Relaxed structures from a DFT study of these cases:
- tetrakis(dimethylamido)hafnium adsorbed on Si0.5Ge0.5(100)-(2×1), with one H on each dimer atom
- the reaction Ge-H* + Hf(NMe2)4 → Ge-Hf(NMe2)3* + HNMe2 (Hf(NMe2)4 = tetrakis(dimethylamido)hafnium) on Si0.5Ge0.5(100)-(2×1), with one H on each dimer atom
- the reaction Si-H* + Hf(NMe2)4 → Si-Hf(NMe2)3* + HNMe2 (Hf(NMe2)4 = tetrakis(dimethylamido)hafnium) on Si0.5Ge0.5(100)-(2×1), with one H on each dimer atom
- the reaction Si-H* + Hf(NMe2)4 → Si-NMe2* + HfH(NMe2)3 (Hf(NMe2)4 = tetrakis(dimethylamido)hafnium) on Si0.5Ge0.5(100)-(2×1), with one H on each dimer atom

They can include metastable forms and reference structures, such as a clean host or a free molecule. Learned potentials proposed many of the starting structures, and made any amorphous part.

A slab (C8Ge28H48HfN4Si28), relaxed in r2SCAN+rVV10 with the first 32 atoms held:
117
Lattice="11.0667 0 0 0 11.0667 0 0 0 32.5" pbc="T T F"
H 3.598 0.842 6.015
H 9.121 0.841 6.006
H 4.704 1.916 6.021
H 10.257 1.954 6.036
H 0.807 3.582 6.037
H 6.372 3.599 6.017
H 1.93 4.685 6.029
H 7.483 4.721 6.046
H 9.133 6.326 6.044
H 3.584 6.371 6
H 4.724 7.488 6.036
H 10.237 7.505 6.044
H 0.831 9.102 6.049
H 6.342 9.119 6.042
H 1.928 10.234 6.017
H 7.467 10.225 6.018
Ge 2.767 0 6.959
Ge 8.3 0 6.959
Si 0 2.767 6.959
Ge 5.533 2.767 6.959
Ge 2.767 5.533 6.959
Si 8.3 5.533 6.959
Si 0 8.3 6.959
Si 5.533 8.3 6.959
Si 1.383 1.383 8.343
Ge 6.917 1.383 8.343
Si 4.15 4.15 8.343
Ge 9.683 4.15 8.343
Si 1.383 6.917 8.343
Si 6.917 6.917 8.343
Ge 4.15 9.683 8.343
Ge 9.683 9.683 8.343
Si 2.726 2.806 9.675
Si 0.051 5.511 9.702
Ge 5.535 5.532 9.721
Ge 2.754 8.277 9.741
Si 8.258 8.305 9.687
Si 5.55 11.048 9.715
Ge 11.062 0.047 9.76
Ge 8.331 2.741 9.788
Ge 4.12 1.386 10.988
Ge 9.665 6.9 10.981
Si 1.367 4.124 11.135
Si 6.932 4.162 11.065
Si 1.395 9.703 11.051
Si 9.713 1.4 11.232
Ge 4.164 6.917 11.22
Ge 6.909 9.67 11.169
Ge 5.538 2.772 12.377
Si 8.282 5.546 12.354
Ge 11.053 8.325 12.354
Si 2.766 11.058 12.352
Si 0.034 2.764 12.583
Ge 2.732 5.486 12.612
Si 5.541 8.307 12.635
Ge 8.34 11.063 12.643
Si 1.455 1.284 13.823
Si 6.991 6.842 13.839
Si 4.084 9.775 13.824
Ge 9.628 4.24 13.85
Ge 1.286 6.982 13.912
Si 9.784 9.606 13.907
Ge 6.832 1.44 13.954
Ge 4.225 4.075 13.957
Si 4.987 0.449 15.112
Si 6.068 5.084 15.112
Si 10.527 6.053 15.126
Ge 8.8 7.786 15.116
Ge 2.276 8.863 15.107
Si 0.523 10.573 15.062
Ge 3.251 2.173 15.151
Ge 7.78 3.337 15.172
H 5.319 -0.001 16.496
H 5.735 5.511 16.504
H 10.887 5.66 16.519
H 8.367 8.177 16.539
H 0.202 10.953 16.467
H 2.811 2.509 16.585
H 8.199 3.05 16.627
H 2.673 8.524 16.554
H 10.61 2.464 16.653
H 8.872 0.683 17.284
H 5.336 2.965 17.331
C 10.775 2.589 17.739
H 6.439 1.695 17.872
H 0.009 3.623 17.915
H 0.551 1.934 18.007
H 8.133 5.68 17.957
C 5.748 2.464 18.225
C 9.168 0.9 18.326
H 9.55 6.673 18.321
N 9.593 2.273 18.501
H 9.964 0.189 18.594
H 4.903 1.956 18.716
H 5.033 4.968 18.761
C 8.662 6.202 18.764
H 8.306 0.672 18.967
N 6.41 3.396 19.101
H 8.003 7.012 19.116
C 5.499 4.412 19.588
Hf 8.369 3.367 19.702
N 9.015 5.287 19.831
H 4.684 3.979 20.188
H 6.026 5.139 20.215
H 10.66 6.402 20.549
C 9.718 5.957 20.902
H 10.329 1.562 21.293
H 9.118 6.773 21.334
N 8.519 2.585 21.572
H 9.954 5.252 21.701
C 9.577 1.73 22.067
H 6.699 3.444 22.182
H 9.192 0.749 22.385
C 7.495 2.805 22.573
H 7.031 1.862 22.898
H 10.083 2.175 22.937
H 7.905 3.294 23.47

A slab (C8Ge28H48HfN4Si28), relaxed in r2SCAN+rVV10 with the first 32 atoms held:
117
Lattice="11.0667 0 0 0 11.0667 0 0 0 32.5" pbc="T T F"
H 3.598 0.842 6.015
H 9.121 0.841 6.006
H 4.704 1.916 6.021
H 10.257 1.954 6.036
H 0.807 3.582 6.037
H 6.372 3.599 6.017
H 1.93 4.685 6.029
H 7.483 4.721 6.046
H 9.133 6.326 6.044
H 3.584 6.371 6
H 4.724 7.488 6.036
H 10.237 7.505 6.044
H 0.831 9.102 6.049
H 6.342 9.119 6.042
H 1.928 10.234 6.017
H 7.467 10.225 6.018
Ge 2.767 0 6.959
Ge 8.3 0 6.959
Si 0 2.767 6.959
Ge 5.533 2.767 6.959
Ge 2.767 5.533 6.959
Si 8.3 5.533 6.959
Si 0 8.3 6.959
Si 5.533 8.3 6.959
Si 1.383 1.383 8.343
Ge 6.917 1.383 8.343
Si 4.15 4.15 8.343
Ge 9.683 4.15 8.343
Si 1.383 6.917 8.343
Si 6.917 6.917 8.343
Ge 4.15 9.683 8.343
Ge 9.683 9.683 8.343
Si 2.725 2.806 9.676
Si 0.051 5.512 9.702
Ge 5.537 5.531 9.72
Ge 2.753 8.278 9.741
Si 8.257 8.305 9.689
Si 5.55 11.048 9.716
Ge 11.061 0.049 9.758
Ge 8.332 2.738 9.787
Ge 4.12 1.386 10.989
Ge 9.665 6.9 10.983
Si 1.393 9.707 11.049
Si 1.365 4.124 11.136
Si 6.934 4.159 11.062
Si 9.711 1.395 11.234
Ge 4.167 6.92 11.216
Ge 6.909 9.672 11.172
Ge 5.538 2.774 12.375
Si 8.286 5.538 12.352
Ge 11.047 8.334 12.353
Si 2.764 11.058 12.352
Si 0.032 2.761 12.583
Ge 2.735 5.491 12.604
Si 5.54 8.308 12.636
Ge 8.338 11.06 12.653
Si 1.453 1.285 13.823
Si 6.993 6.835 13.829
Si 4.08 9.776 13.828
Ge 9.63 4.232 13.858
Ge 1.294 6.992 13.897
Si 9.779 9.602 13.924
Ge 6.829 1.445 13.957
Ge 4.223 4.081 13.95
Si 4.975 0.461 15.108
Ge 3.245 2.185 15.145
Si 6.062 5.091 15.109
Si 10.546 6.053 15.108
Ge 8.806 7.756 15.111
Ge 2.272 8.867 15.113
Si 0.519 10.58 15.072
Ge 7.773 3.338 15.183
H 5.282 0.032 16.501
H 5.711 5.545 16.487
H 10.92 5.701 16.507
H 0.191 10.979 16.471
H 2.817 2.519 16.584
H 8.184 3 16.631
H 8.382 8.06 16.552
H 2.67 8.517 16.557
H 8.786 10.599 16.589
H 10.683 3.297 16.776
H 7.549 0.669 17.147
C 8.101 10.83 17.422
H 7.37 10.008 17.479
H 0.054 1.84 17.681
H 5.349 3.115 17.746
C 10.883 2.899 17.785
H 9.119 5.009 18.061
H 0.712 3.418 18.158
H 10.262 9.52 18.34
H 6.595 4.158 18.444
H 4.969 0.892 18.721
N 9.76 3.073 18.672
C 5.867 3.381 18.685
N 8.811 11.019 18.669
C 9.462 4.461 18.955
C 9.512 9.828 19.084
H 8.825 8.976 19.214
N 6.51 2.236 19.28
H 5.11 3.823 19.351
H 10.336 4.996 19.354
Hf 8.479 1.758 19.538
C 5.556 1.193 19.603
H 8.666 4.542 19.708
H 6.067 0.295 19.971
H 10.024 9.997 20.033
H 4.844 1.51 20.38
H 11.006 1.962 21.185
N 8.968 1.569 21.505
C 10.322 1.71 21.999
H 7.018 1.186 22.189
H 10.68 0.78 22.466
C 8.039 1.269 22.572
H 10.399 2.504 22.758
H 8.288 0.321 23.073
H 8.038 2.053 23.345

A slab (C8Ge28H48HfN4Si28), relaxed in r2SCAN+rVV10 with the first 32 atoms held:
117
Lattice="11.0667 0 0 0 11.0667 0 0 0 32.5" pbc="T T F"
H 3.598 0.842 6.015
H 9.121 0.841 6.006
H 4.704 1.916 6.021
H 10.257 1.954 6.036
H 0.807 3.582 6.037
H 6.372 3.599 6.017
H 1.93 4.685 6.029
H 7.483 4.721 6.046
H 9.133 6.326 6.044
H 3.584 6.371 6
H 4.724 7.488 6.036
H 10.237 7.505 6.044
H 0.831 9.102 6.049
H 6.342 9.119 6.042
H 1.928 10.234 6.017
H 7.467 10.225 6.018
Ge 2.767 0 6.959
Ge 8.3 0 6.959
Si 0 2.767 6.959
Ge 5.533 2.767 6.959
Ge 2.767 5.533 6.959
Si 8.3 5.533 6.959
Si 0 8.3 6.959
Si 5.533 8.3 6.959
Si 1.383 1.383 8.343
Ge 6.917 1.383 8.343
Si 4.15 4.15 8.343
Ge 9.683 4.15 8.343
Si 1.383 6.917 8.343
Si 6.917 6.917 8.343
Ge 4.15 9.683 8.343
Ge 9.683 9.683 8.343
Si 2.725 2.808 9.677
Si 0.047 5.515 9.706
Ge 5.536 5.531 9.722
Ge 2.766 8.267 9.737
Si 8.255 8.3 9.688
Si 5.545 11.053 9.722
Ge 11.061 0.049 9.753
Ge 8.329 2.746 9.784
Ge 4.132 1.409 11.003
Ge 9.649 6.892 10.993
Si 1.405 9.702 11.024
Si 1.372 4.135 11.135
Si 6.933 4.162 11.067
Si 9.71 1.402 11.219
Ge 4.161 6.901 11.229
Ge 6.895 9.652 11.169
Ge 11.063 8.331 12.324
Si 2.768 11.054 12.33
Ge 5.546 2.802 12.408
Si 8.264 5.536 12.383
Si 0.029 2.774 12.564
Ge 2.764 5.453 12.638
Ge 8.331 11.054 12.61
Si 5.536 8.282 12.657
Si 1.463 1.299 13.777
Si 4.065 9.766 13.821
Ge 6.834 1.409 13.936
Ge 9.613 4.22 13.863
Si 7 6.833 13.896
Ge 1.29 6.986 13.879
Si 9.8 9.631 13.858
Ge 4.33 4.142 14.043
Si 0.495 10.63 15.03
Si 4.98 0.441 15.089
Ge 3.263 2.182 15.085
Si 10.542 6.052 15.097
Ge 8.845 7.821 15.076
Ge 2.215 8.901 15.09
Ge 7.761 3.276 15.183
Si 6.178 5.193 15.432
H 3.108 6.046 15.973
H 4.953 7.877 15.983
H 0.142 11.03 16.426
H 5.319 0.009 16.483
H 2.758 2.431 16.522
H 10.935 5.664 16.484
H 8.447 8.249 16.501
H 8.295 2.898 16.58
H 2.57 8.59 16.557
H 7.289 5.562 16.663
H 3.46 4.537 16.824
C 3.635 5.611 16.83
N 5.074 5.9 16.783
C 5.286 7.361 16.891
H 6.349 7.584 17.029
H 3.21 6.042 17.741
H 4.725 7.75 17.743
H 9.266 6.697 17.873
H 4.64 1.696 18.118
H 7.06 1.371 18.335
H 3.926 3.252 18.529
Hf 6.339 5.151 18.515
N 6.025 3.165 18.736
C 4.714 2.549 18.806
H 10.263 5.706 18.945
C 9.352 6.319 18.889
H 8.049 2.666 19.02
C 7.063 2.201 19.055
N 8.182 5.559 19.246
H 9.497 7.178 19.564
H 4.495 2.181 19.819
N 5.202 6.146 19.894
H 3.6 4.786 20.04
H 6.914 1.773 20.057
H 6.612 7.698 20.071
H 3.137 6.483 20.237
H 4.926 8.22 20.24
C 3.928 5.745 20.447
C 5.635 7.407 20.464
C 8.276 5.058 20.609
H 9.134 4.38 20.728
H 7.377 4.497 20.892
H 8.39 5.877 21.335
H 3.98 5.637 21.541
H 5.717 7.347 21.56

A slab (C8Ge28H48HfN4Si28), relaxed in r2SCAN+rVV10 with the first 32 atoms held:
117
Lattice="11.0667 0 0 0 11.0667 0 0 0 32.5" pbc="T T F"
H 3.598 0.842 6.015
H 9.121 0.841 6.006
H 4.704 1.916 6.021
H 10.257 1.954 6.036
H 0.807 3.582 6.037
H 6.372 3.599 6.017
H 1.93 4.685 6.029
H 7.483 4.721 6.046
H 9.133 6.326 6.044
H 3.584 6.371 6
H 4.724 7.488 6.036
H 10.237 7.505 6.044
H 0.831 9.102 6.049
H 6.342 9.119 6.042
H 1.928 10.234 6.017
H 7.467 10.225 6.018
Ge 2.767 0 6.959
Ge 8.3 0 6.959
Si 0 2.767 6.959
Ge 5.533 2.767 6.959
Ge 2.767 5.533 6.959
Si 8.3 5.533 6.959
Si 0 8.3 6.959
Si 5.533 8.3 6.959
Si 1.383 1.383 8.343
Ge 6.917 1.383 8.343
Si 4.15 4.15 8.343
Ge 9.683 4.15 8.343
Si 1.383 6.917 8.343
Si 6.917 6.917 8.343
Ge 4.15 9.683 8.343
Ge 9.683 9.683 8.343
Si 2.725 2.809 9.677
Si 0.048 5.514 9.706
Ge 5.538 5.528 9.722
Ge 2.765 8.267 9.739
Si 8.255 8.3 9.686
Si 5.544 11.055 9.721
Ge 11.06 0.05 9.752
Ge 8.33 2.744 9.786
Ge 4.131 1.411 11.004
Ge 9.651 6.893 10.99
Si 1.401 9.704 11.026
Si 1.372 4.135 11.137
Si 6.933 4.159 11.069
Si 9.711 1.399 11.223
Ge 4.162 6.897 11.227
Ge 6.895 9.654 11.166
Ge 11.057 8.332 12.327
Si 2.763 11.06 12.33
Ge 5.545 2.801 12.414
Si 8.269 5.536 12.377
Si 0.031 2.773 12.568
Ge 2.766 5.449 12.64
Si 5.537 8.282 12.647
Ge 8.331 11.051 12.612
Si 1.463 1.303 13.79
Si 4.059 9.762 13.808
Ge 6.836 1.405 13.939
Ge 9.613 4.221 13.863
Si 7.005 6.835 13.883
Ge 1.29 6.985 13.874
Si 9.793 9.625 13.868
Ge 4.33 4.138 14.054
Si 0.489 10.631 15.031
Si 4.979 0.424 15.083
Ge 3.272 2.174 15.104
Si 10.547 6.051 15.096
Ge 8.845 7.81 15.091
Ge 2.208 8.905 15.083
Ge 7.759 3.281 15.183
Si 6.176 5.212 15.43
H 4.898 7.869 15.818
H 3.086 6 15.929
H 0.141 11.027 16.43
H 10.956 5.666 16.479
H 8.45 8.207 16.527
H 5.305 11.032 16.471
H 2.806 2.413 16.559
H 8.302 2.892 16.575
H 7.28 5.619 16.612
H 2.556 8.598 16.553
C 3.621 5.638 16.814
N 5.053 5.951 16.755
C 5.236 7.42 16.76
H 3.465 4.563 16.889
H 6.293 7.677 16.89
H 6.116 1.93 17.538
H 4.65 7.866 17.565
H 3.186 6.116 17.696
H 4.873 3.139 17.873
H 9.185 5.343 18.023
C 5.704 2.578 18.323
H 9.722 6.999 18.301
Hf 6.385 5.421 18.562
H 8.296 2.082 18.763
C 9.257 6.127 18.784
N 6.711 3.471 18.858
H 5.27 1.932 19.1
N 7.953 6.439 19.337
C 7.809 2.762 19.476
H 9.945 5.767 19.564
H 5.098 7.971 19.679
H 8.555 3.466 19.845
H 3.417 7.417 19.783
N 4.882 5.879 19.86
H 8.398 8.418 19.936
C 4.442 7.23 20.143
H 2.996 4.988 20.231
H 7.46 2.158 20.325
H 4.391 3.901 20.371
C 8.038 7.465 20.352
C 4.046 4.919 20.554
H 7.066 7.635 20.814
H 8.739 7.174 21.148
H 4.444 7.429 21.224
H 4.063 5.088 21.64

A slab (C8Ge28H48HfN4Si28), relaxed in r2SCAN+rVV10 with the first 32 atoms held:
117
Lattice="11.0667 0 0 0 11.0667 0 0 0 32.5" pbc="T T F"
H 3.598 0.842 6.015
H 9.121 0.841 6.006
H 4.704 1.916 6.021
H 10.257 1.954 6.036
H 0.807 3.582 6.037
H 6.372 3.599 6.017
H 1.93 4.685 6.029
H 7.483 4.721 6.046
H 9.133 6.326 6.044
H 3.584 6.371 6
H 4.724 7.488 6.036
H 10.237 7.505 6.044
H 0.831 9.102 6.049
H 6.342 9.119 6.042
H 1.928 10.234 6.017
H 7.467 10.225 6.018
Ge 2.767 0 6.959
Ge 8.3 0 6.959
Si 0 2.767 6.959
Ge 5.533 2.767 6.959
Ge 2.767 5.533 6.959
Si 8.3 5.533 6.959
Si 0 8.3 6.959
Si 5.533 8.3 6.959
Si 1.383 1.383 8.343
Ge 6.917 1.383 8.343
Si 4.15 4.15 8.343
Ge 9.683 4.15 8.343
Si 1.383 6.917 8.343
Si 6.917 6.917 8.343
Ge 4.15 9.683 8.343
Ge 9.683 9.683 8.343
Si 2.725 2.806 9.673
Si 0.047 5.515 9.703
Ge 5.532 5.535 9.72
Ge 2.753 8.279 9.743
Si 8.258 8.305 9.689
Si 5.553 11.044 9.713
Ge 11.064 0.044 9.762
Ge 8.333 2.739 9.787
Ge 4.119 1.379 10.978
Ge 9.664 6.905 10.989
Si 1.363 4.127 11.13
Si 6.933 4.165 11.056
Si 1.395 9.7 11.06
Si 9.713 1.393 11.232
Ge 4.166 6.924 11.222
Ge 6.91 9.669 11.174
Ge 5.538 2.767 12.353
Si 8.273 5.55 12.354
Ge 11.052 8.326 12.372
Si 2.772 11.056 12.354
Si 0.034 2.762 12.575
Ge 2.724 5.494 12.603
Si 5.543 8.31 12.645
Ge 8.344 11.057 12.652
Si 1.458 1.286 13.815
Ge 9.629 4.241 13.835
Si 4.088 9.779 13.84
Ge 6.829 1.445 13.94
Ge 4.218 4.07 13.917
Si 6.991 6.844 13.854
Ge 1.29 6.983 13.93
Si 9.782 9.601 13.934
Si 4.987 0.47 15.111
Ge 3.252 2.187 15.135
Ge 7.769 3.349 15.148
Si 6.042 5.072 15.087
Si 10.528 6.036 15.129
Ge 8.804 7.771 15.144
Ge 2.279 8.87 15.124
Si 0.527 10.587 15.071
H 5.329 0.071 16.507
H 5.663 5.433 16.481
H 10.875 5.594 16.511
H 0.22 11.01 16.468
H 2.827 2.538 16.571
H 8.175 3.072 16.602
H 8.386 8.138 16.581
H 2.678 8.536 16.572
H 7.782 0.527 16.661
H 5.922 7.859 16.731
H 9.032 10.465 17.204
C 8.467 0.292 17.491
H 9.187 1.123 17.565
H 0.167 8.08 17.709
H 5.415 9.229 17.732
C 5.709 8.179 17.766
H 7.558 6.117 17.961
H 4.846 7.589 18.108
H 6.268 1.542 18.432
H 10.023 6.985 18.389
C 10.737 7.77 18.646
N 6.844 8.008 18.637
N 7.756 0.073 18.734
H 0.526 10.27 18.774
C 7.193 6.622 18.871
C 7.034 1.246 19.165
H 7.704 2.111 19.294
H 6.339 6.043 19.25
H 0.448 7.323 19.283
N 10.079 8.878 19.29
H 7.991 6.547 19.623
Hf 8.099 9.315 19.553
C 11.017 9.925 19.647
H 6.535 1.058 20.118
H 10.495 10.798 20.056
H 0.673 9.588 20.406
H 5.568 8.982 21.197
N 7.595 9.421 21.522
C 6.253 9.199 22.02
H 9.535 9.842 22.212
C 8.524 9.691 22.598
H 5.87 10.081 22.555
H 6.213 8.352 22.721
H 8.242 10.593 23.162
H 8.566 8.86 23.317

A slab (C6Ge28H41HfN3Si28), relaxed in r2SCAN+rVV10 with the first 32 atoms held:
107
Lattice="11.0667 0 0 0 11.0667 0 0 0 32.5" pbc="T T F"
H 3.598 0.842 6.015
H 9.121 0.841 6.005
H 4.704 1.916 6.021
H 10.257 1.954 6.036
H 0.807 3.582 6.037
H 6.372 3.599 6.017
H 1.93 4.685 6.029
H 7.483 4.721 6.046
H 9.133 6.326 6.044
H 3.584 6.371 6
H 4.724 7.489 6.036
H 10.237 7.505 6.044
H 0.831 9.102 6.049
H 6.342 9.119 6.042
H 1.928 10.234 6.017
H 7.467 10.225 6.018
Ge 2.767 0 6.959
Ge 8.3 0 6.959
Si 0 2.767 6.959
Ge 5.533 2.767 6.959
Ge 2.767 5.533 6.959
Si 8.3 5.533 6.959
Si 0 8.3 6.959
Si 5.533 8.3 6.959
Si 1.383 1.383 8.343
Ge 6.917 1.383 8.343
Si 4.15 4.15 8.343
Ge 9.683 4.15 8.343
Si 1.383 6.917 8.343
Si 6.917 6.917 8.343
Ge 4.15 9.683 8.343
Ge 9.683 9.683 8.343
Si 2.724 2.807 9.675
Si 0.052 5.51 9.703
Ge 5.532 5.534 9.72
Ge 2.752 8.28 9.744
Si 8.259 8.303 9.687
Si 5.548 11.048 9.713
Ge 11.063 0.046 9.76
Ge 8.336 2.74 9.788
Ge 4.116 1.383 10.985
Ge 9.667 6.899 10.984
Si 1.365 4.124 11.138
Si 6.932 4.161 11.056
Si 1.395 9.708 11.058
Si 9.721 1.401 11.234
Ge 4.158 6.916 11.221
Ge 6.908 9.669 11.165
Si 8.277 5.544 12.349
Si 2.759 0.003 12.362
Ge 5.535 2.773 12.361
Ge 11.056 8.322 12.361
Si 0.05 2.755 12.595
Ge 2.734 5.478 12.618
Si 5.533 8.312 12.629
Ge 8.34 11.063 12.633
Ge 9.628 4.234 13.843
Si 6.98 6.842 13.829
Si 4.081 9.786 13.821
Si 1.497 1.313 13.863
Ge 6.814 1.427 13.931
Ge 4.204 4.033 13.95
Ge 1.29 6.977 13.926
Si 9.786 9.614 13.905
Si 4.953 0.483 15.096
Ge 7.759 3.33 15.139
Si 6.044 5.076 15.079
Si 10.502 6.063 15.111
Ge 8.784 7.795 15.102
Ge 2.277 8.871 15.108
Si 0.526 10.586 15.06
Ge 3.22 2.23 15.309
H 5.355 11.045 16.445
H 5.733 5.485 16.482
H 10.8 5.677 16.52
H 8.364 8.154 16.539
H 0.195 10.933 16.474
H 8.149 3.019 16.598
H 2.679 8.545 16.561
H 0.34 3.262 16.822
H 10.381 1.848 17.03
C 10.972 2.593 17.579
H 5.65 2.929 17.856
H 1.85 6.322 17.938
Hf 2.797 2.629 18.002
H 6.287 1.309 18.087
H 10.281 3.19 18.191
H 0.859 4.915 18.342
H 4.269 6.226 18.294
N 0.94 1.961 18.378
N 2.943 4.593 18.474
C 5.661 2.081 18.552
C 1.774 5.448 18.599
H 10.926 0.207 18.831
N 4.317 1.587 18.791
H 5.027 4.716 18.809
C 4.125 5.321 18.899
H 4.896 10.638 18.98
C 0.395 1.023 19.333
C 4.31 0.332 19.512
H 6.154 2.413 19.477
H 1.667 5.818 19.629
H 3.292 11.018 19.616
H 1.188 0.584 19.943
H 4.033 5.636 19.948
H 10.754 1.516 20.014
H 4.736 0.441 20.519

A slab (C6Ge28H41HfN3Si28), relaxed in r2SCAN+rVV10 with the first 32 atoms held:
107
Lattice="11.0667 0 0 0 11.0667 0 0 0 32.5" pbc="T T F"
H 3.598 0.842 6.015
H 9.121 0.841 6.005
H 4.704 1.916 6.021
H 10.257 1.954 6.036
H 0.807 3.582 6.037
H 6.372 3.599 6.016
H 1.93 4.685 6.029
H 7.483 4.721 6.046
H 9.133 6.326 6.044
H 3.584 6.371 6
H 4.724 7.488 6.036
H 10.237 7.505 6.044
H 0.831 9.102 6.049
H 6.342 9.119 6.042
H 1.928 10.234 6.016
H 7.467 10.225 6.018
Ge 2.767 0 6.959
Ge 8.3 0 6.959
Si 0 2.767 6.959
Ge 5.533 2.767 6.959
Ge 2.767 5.533 6.959
Si 8.3 5.533 6.959
Si 0 8.3 6.959
Si 5.533 8.3 6.959
Si 1.383 1.383 8.343
Ge 6.917 1.383 8.343
Si 4.15 4.15 8.343
Ge 9.683 4.15 8.343
Si 1.383 6.917 8.343
Si 6.917 6.917 8.343
Ge 4.15 9.683 8.343
Ge 9.683 9.683 8.343
Si 2.724 2.806 9.674
Si 0.055 5.509 9.7
Ge 5.533 5.535 9.721
Ge 2.753 8.276 9.744
Si 8.259 8.303 9.687
Si 5.548 11.051 9.713
Ge 11.064 0.045 9.761
Ge 8.332 2.74 9.79
Ge 4.117 1.386 10.987
Ge 9.672 6.899 10.977
Si 1.367 4.125 11.137
Si 6.928 4.162 11.061
Si 1.398 9.705 11.058
Si 9.718 1.399 11.234
Ge 4.16 6.915 11.226
Ge 6.907 9.671 11.162
Si 8.287 5.542 12.343
Ge 5.52 2.785 12.372
Ge 11.054 8.323 12.358
Si 2.767 11.064 12.36
Si 0.049 2.753 12.588
Ge 2.736 5.475 12.624
Si 5.536 8.317 12.63
Ge 8.335 11.062 12.635
Si 1.498 1.308 13.843
Ge 9.634 4.231 13.843
Si 6.993 6.847 13.812
Si 4.089 9.789 13.834
Ge 6.807 1.435 13.926
Ge 1.29 6.977 13.92
Si 9.781 9.609 13.905
Ge 4.19 4.036 13.985
Si 0.524 10.587 15.044
Si 4.953 0.496 15.11
Ge 7.755 3.334 15.13
Si 6.062 5.089 15.066
Si 10.515 6.053 15.116
Ge 8.792 7.784 15.107
Ge 2.273 8.871 15.103
Ge 3.189 2.212 15.33
H 5.391 0.019 16.458
H 5.824 5.536 16.47
H 10.839 5.652 16.517
H 8.364 8.144 16.541
H 0.209 10.945 16.458
H 8.105 3.029 16.598
H 2.66 8.545 16.562
H 10.115 1.734 16.989
H 11.063 3.221 16.972
H 3.473 6.003 17.361
C 10.656 2.439 17.633
H 4.297 4.495 17.735
Hf 2.414 2.624 17.97
C 3.567 5.22 18.126
H 9.924 2.926 18.293
H 1.158 6.345 18.298
H 3.023 11.054 18.309
N 0.646 1.783 18.382
N 2.297 4.575 18.398
H 4.745 10.969 18.666
H 10.689 11.034 18.697
C 3.795 0.322 19.018
C 1.318 5.478 18.953
H 4.006 5.669 19.028
N 3.843 1.774 19.086
H 0.361 4.971 19.084
C 0.147 0.751 19.26
H 5.878 1.929 19.607
H 0.968 0.287 19.809
H 1.641 5.859 19.932
H 10.504 1.162 19.991
C 4.889 2.255 19.957
H 4.883 3.345 19.995
H 3.56 10.943 19.994
H 4.763 1.88 20.982

A slab (C6Ge28H41HfN3Si28), relaxed in r2SCAN+rVV10 with the first 32 atoms held:
107
Lattice="11.0667 0 0 0 11.0667 0 0 0 32.5" pbc="T T F"
H 3.598 0.842 6.015
H 9.121 0.841 6.005
H 4.704 1.916 6.021
H 10.257 1.954 6.036
H 0.807 3.582 6.037
H 6.372 3.599 6.017
H 1.93 4.685 6.029
H 7.483 4.721 6.046
H 9.133 6.326 6.044
H 3.584 6.371 6
H 4.724 7.489 6.036
H 10.237 7.505 6.044
H 0.831 9.102 6.049
H 6.342 9.119 6.042
H 1.928 10.234 6.017
H 7.467 10.225 6.018
Ge 2.767 0 6.959
Ge 8.3 0 6.959
Si 0 2.767 6.959
Ge 5.533 2.767 6.959
Ge 2.767 5.533 6.959
Si 8.3 5.533 6.959
Si 0 8.3 6.959
Si 5.533 8.3 6.959
Si 1.383 1.383 8.343
Ge 6.917 1.383 8.343
Si 4.15 4.15 8.343
Ge 9.683 4.15 8.343
Si 1.383 6.917 8.343
Si 6.917 6.917 8.343
Ge 4.15 9.683 8.343
Ge 9.683 9.683 8.343
Si 2.724 2.808 9.674
Si 0.052 5.514 9.705
Ge 5.533 5.534 9.72
Ge 2.758 8.272 9.738
Si 8.259 8.303 9.689
Si 5.55 11.048 9.717
Ge 11.064 0.045 9.758
Ge 8.327 2.744 9.786
Ge 4.12 1.391 10.986
Ge 9.661 6.896 10.99
Si 1.396 9.695 11.044
Si 1.372 4.131 11.138
Si 6.93 4.166 11.063
Si 9.71 1.399 11.221
Ge 4.166 6.918 11.224
Ge 6.905 9.663 11.173
Si 2.77 11.049 12.337
Ge 5.524 2.792 12.375
Si 8.271 5.546 12.364
Ge 11.055 8.323 12.358
Si 0.026 2.767 12.567
Ge 2.745 5.486 12.626
Si 5.548 8.292 12.649
Ge 8.337 11.065 12.633
Si 1.449 1.282 13.785
Ge 9.62 4.23 13.849
Si 4.087 9.773 13.823
Ge 6.83 1.456 13.926
Si 6.968 6.802 13.869
Ge 1.294 6.983 13.921
Si 9.78 9.61 13.904
Ge 4.262 4.112 13.988
Si 4.983 0.475 15.077
Ge 3.242 2.175 15.097
Si 10.525 6.046 15.113
Ge 8.802 7.773 15.095
Ge 2.263 8.888 15.101
Si 0.508 10.599 15.054
Ge 7.742 3.359 15.162
Si 6.03 5.145 15.289
H 5.299 0.114 16.49
H 2.774 2.381 16.548
H 10.849 5.66 16.523
H 8.442 8.114 16.549
H 2.67 8.575 16.549
H 0.177 11.014 16.451
H 8.219 2.921 16.561
H 5.077 8.336 16.939
H 6.575 9.259 17.047
H 2.218 4.907 17.17
H 3.71 4.07 17.574
C 5.832 8.716 17.646
Hf 5.57 5.892 17.926
C 2.971 4.788 17.961
H 1.852 7.202 18.226
N 3.611 6.043 18.301
H 5.324 9.442 18.297
H 8.186 5.217 18.404
N 6.437 7.634 18.401
H 8.215 3.491 18.752
H 2.488 4.316 18.83
H 8.252 8.622 18.821
C 2.705 7.001 18.887
N 6.338 4.424 19.056
C 7.791 4.447 19.083
H 3.219 7.945 19.076
C 7.433 8.1 19.336
H 6.12 2.391 19.563
H 2.302 6.631 19.841
H 4.697 3.406 19.863
C 5.788 3.385 19.894
H 7.858 7.263 19.892
H 8.175 4.664 20.09
H 6.999 8.804 20.059
H 6.1 3.504 20.941
